Relaxed structures from a DFT study of a Ti vacancy in a stack of monoclinic ZrO2(010) between TiN(001) electrodes

They can include metastable forms and reference structures, such as a clean host or a free molecule. Learned potentials proposed many of the starting structures, and made any amorphous part.

A periodic cell (N60O112Ti59Zr56, net moment 0.6 μB), relaxed in r2SCAN:
287
Lattice="10.6607 0 0 3.6445 10.1684 0 0.1102 0.0105 29.9772" pbc="T T T"
Ti 9.625 1.484 0.041
Ti 5.594 2.392 0.043
Ti 1.387 3.232 0.004
Ti 10.279 5.724 0.044
N 8.233 6.109 0.021
Ti 3.169 0.61 0.09
N 7.608 1.905 0.077
Ti 7.917 4.014 0.113
N 5.879 4.428 0.059
Ti 3.798 4.858 0.062
N 12.361 5.256 0.067
Ti 6.19 6.511 0.068
Ti 12.661 7.28 0.099
N 10.625 7.793 0.085
Ti 8.555 8.156 0.094
N 6.485 8.651 0.078
Ti 4.478 8.978 0.057
Ti 10.893 9.947 0.113
Ti 5.234 0.175 2.115
N 3.154 0.618 2.095
Ti 1.078 1.028 2.073
N 9.68 1.455 2.116
N 5.537 2.311 2.099
Ti 3.451 2.759 2.109
N 1.403 3.142 2.1
Ti 10.009 3.561 2.082
N 7.935 3.999 2.126
N 3.782 4.848 2.133
N 10.305 5.685 2.138
N 6.171 6.54 2.138
N 12.695 7.38 2.15
Ti 6.482 8.659 2.149
N 4.418 9.078 2.12
Ti 13.003 9.51 2.08
Ti 7.621 1.878 2.162
Ti 5.847 4.423 2.161
Ti 12.372 5.255 2.16
Ti 8.24 6.13 2.179
Ti 4.105 6.954 2.159
Ti 10.629 7.799 2.172
N 8.557 8.236 2.155
N 10.941 9.927 2.166
N 5.226 0.192 4.248
Ti 3.157 0.629 4.158
N 1.091 1.043 4.23
Ti 9.69 1.454 4.234
Ti 5.531 2.307 4.18
N 3.469 2.734 4.231
N 9.996 3.572 4.243
Ti 3.79 4.837 4.249
N 4.106 6.972 4.239
Ti 4.418 9.119 4.249
N 7.612 1.879 4.257
Ti 1.396 3.14 4.268
Ti 7.928 3.978 4.259
N 5.857 4.419 4.255
N 12.377 5.272 4.264
Ti 10.307 5.679 4.272
N 8.242 6.114 4.254
Ti 6.174 6.539 4.259
Ti 12.698 7.407 4.262
N 10.625 7.813 4.276
Ti 8.556 8.25 4.266
N 6.49 8.671 4.259
N 13.014 9.513 4.252
Ti 10.956 9.939 4.274
N 3.166 0.628 6.281
N 5.533 2.303 6.291
N 7.907 3.974 6.345
N 3.79 4.861 6.327
Ti 8.241 6.08 6.332
N 6.176 6.554 6.34
Ti 4.115 7.027 6.315
Ti 5.174 0.283 6.382
Ti 1.167 1.045 6.388
N 9.687 1.463 6.369
Ti 7.534 1.88 6.361
Ti 3.523 2.644 6.372
N 1.409 3.161 6.357
Ti 9.97 3.578 6.403
Ti 5.842 4.349 6.377
Ti 12.381 5.297 6.388
N 10.305 5.69 6.364
N 12.707 7.412 6.36
Ti 10.628 7.802 6.396
N 8.557 8.242 6.366
Ti 6.512 8.755 6.382
N 4.447 9.127 6.356
Ti 13.049 9.522 6.416
N 10.94 9.935 6.363
N 5.29 0.09 8.429
Ti 9.681 1.485 8.438
N 3.415 2.852 8.411
Ti 1.393 3.11 8.392
Ti 7.842 3.886 8.391
Ti 3.844 4.915 8.359
Ti 10.222 5.667 8.403
N 8.235 6.086 8.413
Ti 6.174 6.561 8.377
N 4.14 7.025 8.413
Ti 12.811 7.439 8.412
Ti 8.469 8.203 8.405
Ti 4.556 9.162 8.409
Ti 10.938 10.023 8.385
N 1.024 1.151 8.47
N 7.65 1.803 8.458
N 5.853 4.473 8.464
N 12.395 5.311 8.511
N 10.617 7.801 8.529
N 9.93 3.582 8.623
N 6.514 8.603 8.563
N 13.077 9.539 8.602
Ti 4.383 1.502 9.331
O 3.859 4.845 10.436
O 6.258 6.511 10.448
O 3.19 0.677 10.478
O 1.259 3.318 10.493
O 4.597 9.413 10.505
O 11.083 9.8 10.462
O 7.743 3.58 10.561
Zr 5.836 4.547 10.618
O 8.474 8.235 10.582
O 9.606 1.497 10.71
O 5.466 2.306 10.723
Zr 1.99 5.343 10.681
O 10.447 5.66 10.669
O 12.655 7.477 10.662
Zr 10.387 7.801 10.673
Zr 13.257 9.486 10.849
Zr 6.468 8.476 10.916
Zr 9.713 3.737 10.981
Zr 1.515 1.421 11.278
Zr 7.223 1.48 11.321
O 0.519 0.307 12.749
O 10.743 3.015 12.667
O 5.558 4.745 12.711
O 5.204 7.561 12.687
O 6.862 9.589 12.718
O 12.261 9.965 12.696
O 5.997 0.476 12.751
O 8.548 4.997 12.751
O 2.419 5.231 12.775
O 10.608 7.612 12.769
O 2.655 2.237 12.859
O 7.977 2.405 13.027
Zr 4.28 1.164 13.6
Zr 9.749 1.358 13.749
Zr 4.165 6.075 13.688
Zr 9.5 6.295 13.899
Zr 1.508 3.771 14.043
Zr 6.971 4.046 14.008
Zr 5.458 9.059 14.118
Zr 10.82 9.289 14.08
O 4.934 2.834 14.603
O 9.084 8.086 14.735
O 3.803 7.859 14.773
O 10.848 5.301 15.021
O 10.34 2.778 15.114
O 3.33 0.269 15.196
O 8.646 0.319 15.24
O 5.462 5.316 15.209
O 0.651 0.211 15.337
O 2.835 5.211 15.255
O 8.104 5.375 15.276
O 6.007 0.278 15.392
O 11.808 7.973 15.544
O 2.28 2.781 15.57
O 6.487 7.972 15.608
O 7.459 2.92 15.691
Zr 4.058 3.82 16.218
Zr 13.567 9.023 16.253
Zr 8.248 9.087 16.317
Zr 9.242 3.856 16.394
Zr 6.592 6.249 16.745
Zr 11.974 6.227 16.686
Zr 2.001 1.105 16.771
Zr 7.325 1.15 16.806
O 3.845 2.152 17.42
O 2.965 7.299 17.401
O 8.309 7.335 17.412
O 9.075 2.207 17.553
O 10.504 4.881 17.708
O 5.162 4.831 17.768
O 4.223 9.883 17.834
O 2.495 4.826 17.892
O 7.829 4.862 17.92
O 6.88 9.921 17.899
O 9.553 9.92 17.877
O 12.23 9.916 17.903
O 1.108 2.22 18.201
O 10.989 7.299 18.228
O 6.445 2.235 18.278
O 5.635 7.274 18.263
Zr 3.888 6.192 18.884
Zr 9.251 6.248 18.899
Zr 10.05 1.098 18.96
Zr 4.72 1.152 18.972
Zr 11.866 3.952 19.342
Zr 6.518 3.982 19.373
Zr 5.642 9.014 19.368
Zr 10.968 9.041 19.384
O 4.754 2.913 20.039
O 10.108 2.868 20.041
O 3.886 7.942 20.05
O 9.228 7.958 20.083
O 10.618 5.341 20.414
O 2.609 5.368 20.427
O 7.954 5.368 20.433
O 0.805 0.244 20.472
O 3.462 0.246 20.479
O 8.783 0.246 20.506
O 6.124 0.261 20.523
O 5.278 5.362 20.488
O 2.125 2.871 20.799
O 7.396 2.889 20.869
O 6.591 7.985 20.882
O 11.857 7.973 20.894
Zr 9.17 3.921 21.484
Zr 3.838 3.972 21.511
Zr 13.647 8.979 21.516
Zr 8.327 9.022 21.568
Zr 2.083 1.13 21.975
Zr 6.568 6.247 21.99
Zr 11.86 6.208 21.97
Zr 7.364 1.208 22.079
O 3.794 2.279 22.646
O 9.1 2.246 22.686
O 2.846 7.333 22.713
O 8.265 7.344 22.812
O 10.472 4.78 22.925
O 4.206 9.914 22.973
O 9.506 10.051 23.016
O 2.462 4.805 23.086
O 5.133 4.829 23.056
O 7.77 4.833 23.091
O 1.03 2.252 23.309
O 5.466 7.341 23.314
O 6.864 10.088 23.349
O 10.875 7.261 23.471
O 12.124 10.083 23.476
O 6.434 2.327 23.559
Zr 10.144 1.176 24.14
Zr 9.262 5.954 24.117
Zr 3.829 6.199 24.148
Zr 4.716 1.403 24.251
Zr 10.6 9.011 24.536
Zr 12.042 3.795 24.624
Zr 5.513 8.953 24.57
Zr 6.377 4.205 24.694
O 2.736 2.615 25.502
O 10.235 2.636 25.516
O 4.013 7.786 25.492
O 5.636 0.071 25.619
O 0.85 0.289 25.585
O 5.175 2.871 25.638
O 10.64 5.002 25.559
O 5.178 5.534 25.619
O 2.387 5.648 25.6
O 7.939 5.237 25.673
O 9.637 7.392 25.652
O 6.899 8.286 25.798
O 11.957 8.679 25.977
Zr 11.515 6.646 26.538
Zr 7.836 7.001 26.909
Zr 3.786 3.003 27.319
Zr 4.322 6.762 27.298
Zr 10.168 3.64 27.407
Zr 1.308 0.85 27.577
Zr 5.429 0.192 27.732
O 3.342 0.854 27.731
O 1.487 3.018 27.847
Zr 12.893 9.458 27.782
O 9.91 1.348 27.853
O 10.382 5.66 27.937
O 12.937 7.305 27.937
O 4.392 9.032 27.927
O 5.548 2.235 28.027
O 3.865 4.884 27.964
O 6.205 6.6 27.992
O 8.706 8.354 28.048
O 11.027 10.083 28.034
N 10.088 3.583 29.841
N 1.214 0.995 29.868
N 3.57 2.77 29.921
N 4.215 6.951 29.949
N 13.089 9.489 29.929
N 5.322 0.198 29.969

A periodic cell (N60O112Ti59Zr56, net moment 0.7 μB), relaxed in r2SCAN:
287
Lattice="10.6607 0 0 3.6445 10.1684 0 0.1102 0.0105 29.9772" pbc="T T T"
Ti 9.642 1.488 0.036
Ti 5.591 2.404 0.031
Ti 1.379 3.241 0.004
Ti 10.28 5.738 0.039
N 8.235 6.121 0.018
Ti 4.478 8.994 0.047
Ti 3.166 0.628 0.087
N 7.605 1.918 0.084
Ti 7.916 4.018 0.12
N 5.879 4.434 0.065
Ti 3.802 4.863 0.066
N 12.36 5.268 0.069
Ti 6.188 6.528 0.065
Ti 12.666 7.293 0.094
N 10.626 7.802 0.08
Ti 8.557 8.164 0.088
N 6.485 8.663 0.072
Ti 10.895 9.977 0.117
Ti 5.234 0.193 2.117
N 3.153 0.63 2.088
Ti 1.076 1.046 2.074
N 9.68 1.469 2.119
N 5.537 2.323 2.122
Ti 3.454 2.769 2.112
N 1.404 3.154 2.1
Ti 10.012 3.566 2.088
N 7.936 4.01 2.131
N 3.783 4.86 2.131
N 10.305 5.697 2.134
N 6.173 6.551 2.132
Ti 4.108 6.963 2.149
N 12.696 7.393 2.143
N 8.558 8.249 2.146
Ti 6.485 8.669 2.143
N 4.417 9.091 2.111
Ti 13.005 9.528 2.075
Ti 7.618 1.894 2.171
Ti 5.852 4.432 2.169
Ti 12.37 5.268 2.159
Ti 8.239 6.142 2.173
Ti 10.631 7.813 2.165
N 10.942 9.94 2.164
Ti 3.143 0.64 4.14
N 5.227 0.204 4.238
N 1.088 1.055 4.23
N 3.468 2.748 4.229
N 9.998 3.585 4.247
Ti 3.79 4.861 4.232
N 8.244 6.13 4.249
Ti 6.174 6.548 4.248
N 4.109 6.986 4.233
N 6.49 8.681 4.246
Ti 4.42 9.13 4.247
N 13.017 9.527 4.249
Ti 9.689 1.465 4.251
N 7.61 1.892 4.259
Ti 5.528 2.315 4.261
Ti 1.399 3.152 4.265
Ti 7.93 3.993 4.253
N 5.859 4.432 4.252
N 12.377 5.285 4.258
Ti 10.312 5.694 4.272
Ti 12.702 7.423 4.254
N 10.627 7.824 4.267
Ti 8.557 8.27 4.257
Ti 10.968 9.946 4.25
N 3.153 0.633 6.253
Ti 7.581 1.874 6.347
N 7.914 3.994 6.345
N 3.793 4.887 6.319
Ti 8.255 6.112 6.326
N 6.182 6.566 6.337
Ti 4.118 7.049 6.309
Ti 5.15 0.232 6.354
Ti 1.154 1.052 6.403
N 9.688 1.48 6.387
N 5.519 2.299 6.393
Ti 3.464 2.654 6.351
N 1.403 3.177 6.364
Ti 9.976 3.603 6.404
Ti 5.85 4.407 6.355
Ti 12.386 5.319 6.377
N 10.312 5.71 6.361
N 12.713 7.428 6.357
Ti 10.639 7.819 6.383
N 8.556 8.256 6.361
Ti 6.5 8.769 6.359
N 4.447 9.138 6.354
Ti 13.066 9.526 6.409
N 10.954 9.942 6.353
N 5.318 0.153 8.385
N 3.458 2.881 8.372
Ti 1.505 3.119 8.398
Ti 7.854 3.951 8.391
Ti 3.847 4.928 8.359
Ti 10.216 5.69 8.398
N 8.246 6.101 8.396
Ti 6.199 6.559 8.394
N 4.146 7.044 8.39
Ti 12.817 7.465 8.405
Ti 8.471 8.353 8.4
Ti 4.575 9.165 8.415
Ti 10.943 9.972 8.393
Ti 9.642 1.51 8.452
N 7.551 1.839 8.496
Ti 5.372 2.165 8.478
N 5.841 4.423 8.481
N 12.41 5.339 8.505
N 10.617 7.821 8.521
N 6.513 8.602 8.51
N 1.03 1.177 8.566
N 9.935 3.608 8.607
N 13.083 9.554 8.594
O 3.871 4.908 10.419
O 6.274 6.537 10.425
O 1.288 3.358 10.477
O 7.781 3.692 10.525
O 8.477 8.223 10.533
O 4.585 9.302 10.464
O 11.098 9.797 10.469
O 5.542 2.405 10.623
O 12.646 7.497 10.645
O 9.541 1.502 10.69
Zr 5.844 4.586 10.691
Zr 1.994 5.354 10.695
O 10.45 5.676 10.659
Zr 10.381 7.819 10.694
O 3.197 0.465 10.834
Zr 13.275 9.5 10.918
Zr 9.737 3.733 10.951
Zr 1.568 1.346 11.063
Zr 6.503 8.517 11.052
Zr 7.161 1.51 11.28
O 0.524 0.313 12.632
O 6 0.491 12.732
O 10.669 3.108 12.681
O 5.515 4.728 12.725
O 5.143 7.561 12.688
O 12.301 9.891 12.739
O 8.438 5.043 12.785
O 2.403 5.241 12.768
O 10.562 7.613 12.766
O 2.578 2.227 12.876
O 7.043 9.302 12.932
O 7.96 2.399 12.998
Zr 4.202 1.123 13.479
Zr 9.757 1.355 13.693
Zr 4.139 6.062 13.709
Zr 9.481 6.276 13.917
Zr 1.508 3.733 14.014
Zr 6.962 4.027 14.02
Zr 10.812 9.282 14.1
Zr 5.461 9.007 14.173
O 4.894 2.77 14.581
O 3.825 7.816 14.832
O 9.13 8.038 14.814
O 10.832 5.274 15.034
O 10.333 2.731 15.107
O 3.323 0.287 15.201
O 8.648 0.325 15.235
O 2.835 5.192 15.248
O 5.467 5.281 15.209
O 0.643 0.194 15.305
O 8.105 5.352 15.31
O 6.023 0.247 15.412
O 11.828 7.96 15.529
O 2.248 2.79 15.6
O 6.492 7.952 15.631
O 7.455 2.907 15.692
Zr 4.061 3.771 16.189
Zr 13.552 9.023 16.251
Zr 8.24 9.088 16.319
Zr 9.259 3.835 16.381
Zr 11.971 6.209 16.682
Zr 1.994 1.098 16.756
Zr 7.326 1.139 16.802
Zr 6.592 6.216 16.759
O 3.837 2.138 17.426
O 2.943 7.296 17.415
O 8.28 7.333 17.446
O 9.073 2.197 17.558
O 10.496 4.866 17.714
O 5.153 4.81 17.766
O 4.217 9.877 17.822
O 2.478 4.823 17.898
O 7.824 4.843 17.93
O 6.87 9.913 17.904
O 9.544 9.907 17.89
O 12.224 9.905 17.903
O 1.104 2.207 18.209
O 10.972 7.29 18.217
O 6.437 2.222 18.279
O 5.618 7.258 18.262
Zr 3.876 6.179 18.872
Zr 9.242 6.238 18.892
Zr 4.711 1.139 18.97
Zr 10.048 1.09 18.956
Zr 11.858 3.941 19.338
Zr 6.508 3.967 19.369
Zr 5.636 8.999 19.36
Zr 10.96 9.028 19.378
O 4.75 2.896 20.049
O 10.102 2.855 20.048
O 3.882 7.929 20.051
O 9.232 7.941 20.095
O 10.612 5.329 20.42
O 2.604 5.357 20.432
O 7.947 5.358 20.44
O 0.803 0.23 20.469
O 3.459 0.234 20.486
O 6.122 0.248 20.528
O 8.779 0.235 20.509
O 5.272 5.348 20.491
O 2.122 2.859 20.801
O 7.392 2.878 20.872
O 6.591 7.971 20.879
O 11.857 7.959 20.89
Zr 9.166 3.914 21.481
Zr 3.832 3.962 21.508
Zr 13.645 8.966 21.507
Zr 8.326 9.007 21.562
Zr 2.079 1.121 21.969
Zr 6.564 6.231 21.981
Zr 11.856 6.197 21.965
Zr 7.363 1.197 22.07
O 9.096 2.238 22.687
O 3.784 2.276 22.659
O 2.84 7.326 22.717
O 8.259 7.334 22.819
O 10.465 4.772 22.932
O 4.201 9.907 22.971
O 9.502 10.042 23.018
O 2.457 4.797 23.091
O 5.127 4.82 23.06
O 7.762 4.822 23.096
O 1.025 2.244 23.31
O 5.459 7.329 23.311
O 6.861 10.081 23.353
O 10.872 7.252 23.477
O 12.119 10.075 23.479
O 6.435 2.315 23.564
Zr 10.136 1.17 24.13
Zr 9.253 5.949 24.116
Zr 3.822 6.191 24.145
Zr 4.719 1.384 24.239
Zr 10.601 9.003 24.531
Zr 12.028 3.791 24.621
Zr 5.509 8.94 24.555
Zr 6.367 4.196 24.691
O 2.687 2.598 25.541
O 10.231 2.624 25.522
O 4.009 7.781 25.492
O 5.638 0.064 25.623
O 0.844 0.278 25.576
O 5.143 2.863 25.628
O 10.632 4.994 25.568
O 5.17 5.526 25.624
O 2.38 5.641 25.601
O 7.928 5.236 25.675
O 9.635 7.387 25.655
O 6.893 8.287 25.797
O 11.953 8.68 25.982
Zr 11.516 6.645 26.536
Zr 7.836 7.007 26.905
Zr 3.779 3.012 27.317
Zr 4.324 6.762 27.294
Zr 10.162 3.646 27.402
Zr 1.308 0.873 27.527
Zr 5.433 0.2 27.724
O 3.339 0.863 27.746
Zr 12.895 9.464 27.777
O 9.916 1.36 27.858
O 1.479 3.031 27.863
O 10.384 5.665 27.939
O 12.941 7.312 27.934
O 4.394 9.059 27.925
O 5.549 2.247 28.028
O 3.861 4.89 27.968
O 6.206 6.603 27.991
O 8.703 8.367 28.046
O 11.03 10.101 28.035
N 10.087 3.595 29.847
N 1.213 1.011 29.871
N 3.573 2.779 29.925
N 4.217 6.965 29.943
N 13.09 9.5 29.926
N 5.323 0.216 29.969
